Relaxed crystal structures

V2WO6 (P42/mnm), relaxed in HSE06:
{"group": "P4_2/mnm", "cell": {"a": 4.619, "c": 8.92}, "sites": [["V", "4e", 0, 0, 0.3349], ["W", "2a", 0, 0, 0], ["O", "4f", 0.2919, 0.2919, 0], ["O", "8j", 0.3032, 0.3032, 0.3414]]}

V2TeO6 (P42/mnm), relaxed in HSE06:
{"group": "P4_2/mnm", "cell": {"a": 4.582, "c": 9.093}, "sites": [["V", "4e", 0, 0, 0.3361], ["Te", "2a", 0, 0, 0], ["O", "4f", 0.2954, 0.2954, 0], ["O", "8j", 0.3063, 0.3063, 0.3386]]}

CoNb2O6 (P42/mnm), relaxed in HSE06:
{"group": "P4_2/mnm", "cell": {"a": 4.746, "c": 9.094}, "sites": [["Co", "2a", 0, 0, 0], ["Nb", "4e", 0, 0, 0.3307], ["O", "4f", 0.3126, 0.3126, 0], ["O", "8j", 0.2953, 0.2953, 0.323]]}
